Relaxed structures: Fm-3m Al(110) on Pm-3m MgAu(110)

4 cells of Al(110) on 3 of MgAu(110), with [1-10] along [1-11]; the film is strained by +0.2% and +0.2% in the plane and +0.1% along its normal. The learned potential PET-MAD placed the film on the substrate, for up to three pairs of terminations. DFT then relaxed up to 6 Å on each side of the interface, with the rest of the substrate held and the rest of the film rigid, and the same atoms of each slab alone.

The interface (Al36Au15Mg15), relaxed in r2SCAN+rVV10:
66
Lattice="3.2533 4.6009 0 -6.5066 4.6009 0 0 0 35.84" pbc="T T F"
Mg -0.001 0 6.601
Mg -3.254 4.601 6.601
Mg -0.001 4.601 6.601
Au -1.626 2.298 6.764
Au -4.88 6.899 6.764
Au -1.626 6.899 6.764
Mg -0.002 2.301 8.96
Au -4.883 4.6 8.957
Au -1.63 4.6 8.957
Au 1.623 4.6 8.957
Mg -3.255 6.902 8.96
Mg -0.002 6.902 8.96
Mg 0 0 11.252
Au -1.627 2.3 11.252
Au 1.627 2.3 11.252
Mg -3.253 4.601 11.252
Mg 0 4.601 11.252
Au -1.627 6.901 11.252
Mg -3.25 2.313 13.579
Mg 0.025 2.334 13.565
Au -4.911 4.595 13.552
Au -1.619 4.612 13.622
Au 1.657 4.623 13.551
Mg -3.275 6.883 13.564
Mg -3.296 4.349 15.796
Mg 0.053 4.896 15.801
Mg 0.002 0.018 15.876
Au 1.632 2.319 15.924
Au -1.34 2.417 15.985
Au -1.902 6.829 15.981
Al 0.143 3.288 18.075
Al -3.371 5.959 18.074
Al -4.819 3.529 18.189
Al 1.59 5.719 18.192
Al -2.408 3.504 19.415
Al -0.819 5.747 19.417
Al 0.804 1.151 19.551
Al -4.03 8.099 19.55
Al 0.006 3.479 20.931
Al -3.231 5.773 20.93
Al -1.642 1.19 20.969
Al -4.836 3.462 20.969
Al 0.826 1.183 22.378
Al -2.427 3.478 22.36
Al -0.798 5.775 22.36
Al -4.051 8.07 22.377
Al -1.613 1.175 23.846
Al -4.866 3.475 23.846
Al 0.014 3.475 23.846
Al -3.239 5.776 23.846
Al 0.827 1.174 25.283
Al -2.426 3.475 25.283
Al 2.454 3.475 25.283
Al -0.8 5.775 25.283
Al -1.612 1.174 26.653
Al -4.865 3.474 26.653
Al 0.015 3.474 26.653
Al -3.239 5.775 26.653
Al 0.824 1.168 28.119
Al -2.43 3.468 28.119
Al 2.45 3.468 28.119
Al -0.803 5.768 28.119
Al -1.617 1.167 29.432
Al -4.87 3.468 29.432
Al 0.01 3.468 29.432
Al -3.243 5.768 29.432

The strained slab of Fm-3m Al(110) alone (Al36), relaxed in r2SCAN+rVV10:
36
Lattice="3.2533 4.6009 0 -6.5066 4.6009 0 0 0 25.6" pbc="T T F"
Al -1.605 1.178 7.154
Al -4.859 3.478 7.154
Al 0.021 3.478 7.154
Al -3.232 5.779 7.154
Al -2.419 3.478 8.445
Al -5.672 5.779 8.445
Al -0.792 5.779 8.445
Al -4.045 8.079 8.445
Al -1.605 1.179 9.924
Al -4.858 3.479 9.924
Al 0.022 3.479 9.924
Al -3.232 5.779 9.924
Al -2.418 3.479 11.319
Al -5.672 5.78 11.319
Al -0.792 5.78 11.319
Al -4.045 8.08 11.319
Al -1.605 1.18 12.795
Al -4.858 3.48 12.795
Al 0.022 3.48 12.795
Al -3.231 5.78 12.795
Al -2.418 3.479 14.231
Al -5.672 5.78 14.231
Al -0.792 5.78 14.231
Al -4.045 8.08 14.231
Al -1.604 1.178 15.602
Al -4.857 3.479 15.602
Al 0.023 3.479 15.602
Al -3.231 5.779 15.602
Al -2.422 3.473 17.067
Al -5.675 5.773 17.067
Al -0.795 5.773 17.067
Al -4.048 8.073 17.067
Al -1.609 1.172 18.38
Al -4.862 3.472 18.38
Al 0.018 3.472 18.38
Al -3.235 5.773 18.38
